Relaxed structures: Ni(001) on YAlO3(001) (orthorhombic perovskite structure)

The metal film is strained to fit the substrate, and the learned potential PET-MAD placed it. DFT then relaxed the substrate's upper half and the film's two nearest planes, with the rest of the film rigid.

The substrate's slab alone (16 Al, 48 O and 16 Y atoms), relaxed in r2SCAN+rVV10:
80
Lattice="5.3105 0 0 0 14.7242 0 0 0 27.4672" pbc="T T F"
O 4.372 0.128 5.5
O 4.373 3.552 5.5
O 4.372 7.49 5.5
O 4.373 10.914 5.5
O 2.663 5.521 6.019
O 2.663 12.883 6.019
Y 0.112 1.84 6.329
Y 5.104 5.521 6.279
Y 0.112 9.202 6.329
Y 5.104 12.883 6.279
O 2.458 1.84 6.543
Al 2.821 3.731 6.464
Al 2.821 7.311 6.464
O 2.458 9.202 6.543
Al 2.821 11.093 6.464
Al 2.821 14.673 6.464
O 1.14 3.955 7.418
O 1.14 7.088 7.418
O 1.14 11.317 7.418
O 1.14 14.45 7.418
O 3.744 3.965 8.01
O 3.743 7.078 8.011
O 3.744 11.327 8.01
O 3.743 14.44 8.011
O 5.176 1.84 8.546
O 5.176 9.202 8.546
Y 2.369 5.521 8.914
Y 2.369 12.883 8.914
Al 0.015 -0.001 8.976
Y 2.899 1.84 9.026
Al 0.015 3.682 8.976
Al 0.015 7.361 8.976
Y 2.899 9.202 9.026
Al 0.015 11.044 8.976
O 0.138 5.521 9.398
O 0.138 12.883 9.398
O 1.557 0.323 10.051
O 1.557 3.358 10.051
O 1.557 7.685 10.051
O 1.557 10.72 10.051
O 4.215 0.342 10.522
O 4.215 3.339 10.522
O 4.215 7.704 10.522
O 4.215 10.701 10.522
O 2.8 5.522 11.151
O 2.8 12.884 11.151
Y 0.245 1.84 11.54
Y 0.245 9.203 11.54
Al 2.671 0.001 11.582
Al 2.671 3.68 11.582
Y 5.026 5.522 11.642
Al 2.671 7.363 11.582
Al 2.671 11.042 11.582
Y 5.026 12.884 11.642
O 2.513 1.841 12.019
O 2.513 9.203 12.019
O 1.092 3.972 12.549
O 1.091 7.072 12.549
O 1.092 11.334 12.549
O 1.091 14.434 12.549
O 3.798 3.957 13.14
O 3.798 7.087 13.14
O 3.798 11.319 13.14
O 3.798 14.449 13.14
O 5.115 1.841 14.016
O 5.115 9.203 14.016
Al 0.168 3.734 14.095
Al 0.168 7.309 14.095
Al 0.168 11.096 14.095
Al 0.168 14.671 14.095
Y 2.77 1.841 14.232
Y 2.77 9.203 14.232
Y 2.453 5.522 14.279
Y 2.453 12.884 14.279
O 0.006 5.522 14.544
O 0.006 12.884 14.544
O 1.72 0.127 15.058
O 1.72 3.554 15.058
O 1.72 7.49 15.058
O 1.72 10.916 15.058

The strained film alone (52 Ni atoms), relaxed in r2SCAN+rVV10:
52
Lattice="5.3105 0 0 0 14.7242 0 0 0 27.4672" pbc="T T F"
Ni 3.467 0.888 17.347
Ni 0.199 2.021 17.347
Ni 2.242 3.154 17.347
Ni 4.284 4.286 17.347
Ni 1.016 5.419 17.347
Ni 3.059 6.552 17.347
Ni 5.101 7.684 17.347
Ni 1.833 8.817 17.347
Ni 3.876 9.949 17.347
Ni 0.608 11.082 17.347
Ni 2.65 12.215 17.347
Ni 4.693 13.347 17.347
Ni 1.425 14.48 17.347
Ni 5.101 0.322 19.011
Ni 1.833 1.455 19.011
Ni 3.876 2.587 19.011
Ni 0.608 3.72 19.011
Ni 2.65 4.853 19.011
Ni 4.693 5.985 19.011
Ni 1.425 7.118 19.011
Ni 3.467 8.251 19.011
Ni 0.199 9.383 19.011
Ni 2.242 10.516 19.011
Ni 4.284 11.648 19.011
Ni 1.016 12.781 19.011
Ni 3.059 13.914 19.011
Ni 3.466 0.887 20.766
Ni 0.198 2.02 20.766
Ni 2.241 3.153 20.766
Ni 4.283 4.285 20.766
Ni 1.015 5.418 20.766
Ni 3.058 6.551 20.766
Ni 5.1 7.683 20.766
Ni 1.832 8.816 20.766
Ni 3.875 9.948 20.766
Ni 0.607 11.081 20.766
Ni 2.649 12.214 20.766
Ni 4.692 13.346 20.766
Ni 1.424 14.479 20.766
Ni 5.1 0.321 22.5
Ni 1.832 1.454 22.5
Ni 3.875 2.586 22.5
Ni 0.607 3.719 22.5
Ni 2.649 4.852 22.5
Ni 4.692 5.984 22.5
Ni 1.424 7.117 22.5
Ni 3.466 8.249 22.5
Ni 0.198 9.382 22.5
Ni 2.241 10.515 22.5
Ni 4.283 11.647 22.5
Ni 1.015 12.78 22.5
Ni 3.058 13.913 22.5
